Relaxed surfaces of Cs2Sc9Te12 (P-31m)

Miller indices refer to the conventional cell with roughly a = 7.3 Å, c = 15.9 Å. A slab's termination, or an adsorbate's site, needn't be the most stable one. Unless it was free, the lattice is the bulk crystal's, which may come from another functional.

A (0001) slab (Cs2Sc9Te12), relaxed in r2SCAN:
23
Lattice="7.3281 0 0 -3.664 6.3463 0 0 0 32.2852" pbc="T T F"
Cs 0 4.231 8.502
Te 2.431 0.022 11.138
Te 6.094 2.094 11.138
Te 2.468 4.23 11.138
Sc 0 0 12.689
Sc 3.664 2.115 12.689
Sc 0 4.231 12.709
Te 4.886 0.001 14.462
Te 1.222 2.115 14.462
Te -2.443 4.231 14.462
Sc 0 0 16.143
Sc 3.664 2.115 16.146
Sc 0 4.231 16.139
Te 2.442 -0.001 17.823
Te -1.221 2.116 17.823
Te 2.442 4.231 17.823
Sc 0 0 19.596
Sc 3.664 2.115 19.576
Sc 0 4.231 19.596
Te 1.196 2.116 21.147
Te -2.43 4.252 21.147
Te 1.233 6.325 21.147
Cs 3.664 2.115 23.783

A (0001) slab with Sc9Te12 beyond the crystal's formula (Cs6Sc36Te48), relaxed in r2SCAN:
90
Lattice="7.3281 0 0 0 12.6926 0 0 0 48.1903" pbc="T T F"
Cs 7.315 8.462 8.393
Te 6.111 2.116 11.102
Te 2.443 4.234 11.099
Te 6.096 6.337 11.139
Te 2.453 8.462 11.13
Te 6.096 10.587 11.14
Te 2.443 12.69 11.099
Sc 0.016 0.029 12.606
Sc 3.669 2.115 12.583
Sc 0.016 4.203 12.607
Sc 3.644 6.318 12.636
Sc 3.644 10.606 12.636
Sc 7.323 8.462 12.685
Te 4.889 0.008 14.443
Te 1.232 2.116 14.447
Te 4.89 4.223 14.443
Te 4.87 8.462 14.449
Te 1.216 6.337 14.453
Te 1.216 10.586 14.453
Sc -0.001 0.008 16.139
Sc 3.67 2.115 16.142
Sc -0.001 4.223 16.141
Sc 3.663 6.338 16.136
Sc 7.321 8.462 16.136
Sc 3.663 10.586 16.138
Te 2.441 0.003 17.82
Te 6.107 2.114 17.823
Te 2.443 4.229 17.82
Te 6.105 6.343 17.817
Te 2.443 8.461 17.814
Te 6.107 10.582 17.817
Sc 0.001 0 19.595
Sc 3.666 2.116 19.585
Sc 0.001 4.231 19.584
Sc 3.664 6.346 19.59
Sc 7.326 8.462 19.575
Sc 3.663 10.577 19.578
Te 1.217 2.107 21.145
Te 4.881 4.242 21.144
Te 1.231 6.349 21.14
Te 4.881 8.454 21.139
Te 1.216 10.583 21.139
Te 4.895 12.69 21.143
Cs 3.666 2.116 24.096
Cs 0.002 4.232 24.096
Cs 7.326 8.46 24.095
Cs 3.662 10.576 24.094
Te 2.433 0.002 27.047
Te 2.447 8.451 27.046
Te 6.111 10.586 27.045
Te 6.112 2.11 27.051
Te 2.447 4.239 27.052
Te 6.097 6.344 27.051
Sc -0.001 0 28.595
Sc 3.665 2.115 28.613
Sc 0.002 4.231 28.615
Sc 3.664 6.346 28.601
Sc 7.327 8.462 28.607
Sc 3.662 10.577 28.605
Te 1.221 2.111 30.373
Te 4.885 4.232 30.376
Te 1.223 6.35 30.373
Te 4.885 8.464 30.37
Te 1.221 10.578 30.367
Te 4.887 12.689 30.37
Sc 0.001 8.47 32.049
Sc 3.658 10.577 32.049
Sc 3.665 2.107 32.052
Sc 0.007 4.231 32.054
Sc 3.665 6.355 32.054
Sc 0.001 12.684 32.051
Te 6.112 2.107 33.738
Te 2.458 4.231 33.742
Te 6.112 6.355 33.738
Te 2.438 8.469 33.748
Te 6.096 10.577 33.743
Te 2.439 12.685 33.748
Sc 0.005 4.231 35.505
Sc 3.684 2.087 35.554
Sc 3.684 6.375 35.555
Sc 7.312 8.49 35.584
Sc 3.659 10.577 35.607
Sc 7.312 12.664 35.584
Te 4.885 0.003 37.091
Te 1.232 2.106 37.051
Te 4.875 4.231 37.06
Te 1.232 6.356 37.051
Te 4.885 8.459 37.091
Te 1.217 10.577 37.088
Cs 0.013 4.23 39.797
